Relaxed structures: F-43m GaAs(110) on Fm-3m RbF(100)

2 cells of GaAs(110) on 3 of RbF(100), with [1-10] along [011]; the film is strained by +4.9% and −1.1% in the plane and −1.4% along its normal. The learned potential PET-MAD placed the film on the substrate, for up to three pairs of terminations. DFT then relaxed up to 6 Å on each side of the interface, with the rest of the substrate held and the rest of the film rigid, and the same atoms of each slab alone.

The interface (24 As, 21 F, 24 Ga and 21 Rb atoms), relaxed in r2SCAN+rVV10:
90
Lattice="3.9514 0 0 0 11.8542 0 0 0 56" pbc="T T F"
Rb 0 0.001 6.858
F 1.975 1.975 6.912
Rb 0 3.952 6.858
F 1.975 5.927 6.912
Rb 0 7.904 6.858
F 1.975 9.878 6.912
F 0.001 0.005 9.633
F 0.001 3.956 9.633
F 0.001 7.907 9.633
Rb 1.985 1.984 9.663
Rb 1.985 5.936 9.663
Rb 1.985 9.887 9.663
Rb 0 0 12.458
F 1.976 1.976 12.458
Rb 0 3.951 12.458
F 1.976 5.927 12.458
Rb 0 7.903 12.458
F 1.976 9.879 12.458
F 0 0 15.252
Rb 1.976 1.976 15.252
F 0 3.951 15.252
Rb 1.976 5.927 15.252
F 0 7.903 15.252
Rb 1.976 9.879 15.252
Rb 0 0 18.047
F 1.976 1.976 18.047
Rb 0 3.951 18.047
F 1.976 5.927 18.047
Rb 0 7.903 18.047
F 1.976 9.879 18.047
Rb 1.989 1.975 20.834
F 0.014 3.948 20.841
Rb 1.989 5.934 20.842
F 0.014 11.844 20.844
F 0.014 7.907 20.892
Rb 1.989 9.863 20.882
Rb 0.017 0.021 23.607
F 1.997 2 23.596
Rb 0.023 3.956 23.607
F 2.002 5.915 23.582
Rb 0.026 7.871 23.719
F 2 9.86 23.705
As 0.134 5.384 27.029
As 0.139 11.292 27.066
Ga 2.11 4.159 27.692
Ga 2.114 10.067 27.689
Ga 0.136 0.776 29.137
Ga 0.136 6.692 29.132
As 2.111 2.255 29.2
As 2.112 8.168 29.2
Ga 2.112 3.762 31.183
As 0.137 5.248 31.159
Ga 2.112 9.689 31.181
As 0.136 11.178 31.159
Ga 0.136 0.79 33.14
As 2.111 2.272 33.14
Ga 0.136 6.717 33.14
As 2.111 8.199 33.14
Ga 2.111 3.754 35.11
As 0.136 5.236 35.11
Ga 2.111 9.681 35.11
As 0.136 11.163 35.11
Ga 0.136 0.79 37.081
As 2.111 2.272 37.081
Ga 0.136 6.717 37.081
As 2.111 8.199 37.081
Ga 2.111 3.754 39.051
As 0.136 5.236 39.051
Ga 2.111 9.681 39.051
As 0.136 11.163 39.051
Ga 0.136 0.79 41.022
As 2.111 2.272 41.022
Ga 0.136 6.717 41.022
As 2.111 8.199 41.022
Ga 2.111 3.754 42.992
As 0.136 5.236 42.992
Ga 2.111 9.681 42.992
As 0.136 11.163 42.992
Ga 0.138 0.802 44.948
Ga 0.138 6.73 44.948
As 2.114 2.294 44.974
As 2.114 8.221 44.974
As 0.141 5.218 46.922
As 0.141 11.145 46.922
Ga 2.118 3.742 47.011
Ga 2.118 9.669 47.011
Ga 0.137 1.195 48.431
Ga 0.137 7.122 48.431
As 2.113 2.415 49.102
As 2.113 8.342 49.102

The strained slab of F-43m GaAs(110) alone (24 As and 24 Ga atoms), relaxed in r2SCAN+rVV10:
48
Lattice="3.9514 0 0 0 11.8542 0 0 0 35.84" pbc="T T F"
As 0.141 5.38 6.883
As 0.141 11.307 6.884
Ga 2.116 4.16 7.556
Ga 2.116 10.087 7.555
Ga 0.145 0.78 8.976
Ga 0.145 6.707 8.976
As 2.12 2.256 9.064
As 2.12 8.184 9.064
Ga 2.117 3.768 11.038
As 0.141 5.259 11.012
Ga 2.117 9.695 11.038
As 0.141 11.186 11.012
Ga 0.139 0.793 12.994
As 2.115 2.274 12.994
Ga 0.139 6.72 12.994
As 2.115 8.201 12.994
Ga 2.115 3.756 14.965
As 0.139 5.238 14.965
Ga 2.115 9.683 14.965
As 0.139 11.165 14.965
Ga 0.139 0.793 16.935
As 2.115 2.274 16.935
Ga 0.139 6.72 16.935
As 2.115 8.201 16.935
Ga 2.115 3.756 18.905
As 0.139 5.238 18.905
Ga 2.115 9.683 18.905
As 0.139 11.165 18.905
Ga 0.139 0.793 20.876
As 2.115 2.274 20.876
Ga 0.139 6.72 20.876
As 2.115 8.201 20.876
Ga 2.115 3.756 22.846
As 0.139 5.238 22.846
Ga 2.115 9.683 22.846
As 0.139 11.165 22.846
Ga 0.141 0.804 24.802
As 2.117 2.296 24.828
Ga 0.141 6.732 24.802
As 2.117 8.223 24.828
As 0.145 5.221 26.777
As 0.145 11.148 26.777
Ga 2.121 3.744 26.865
Ga 2.121 9.671 26.865
Ga 0.14 1.197 28.285
Ga 0.14 7.124 28.285
As 2.116 2.418 28.957
As 2.116 8.345 28.957
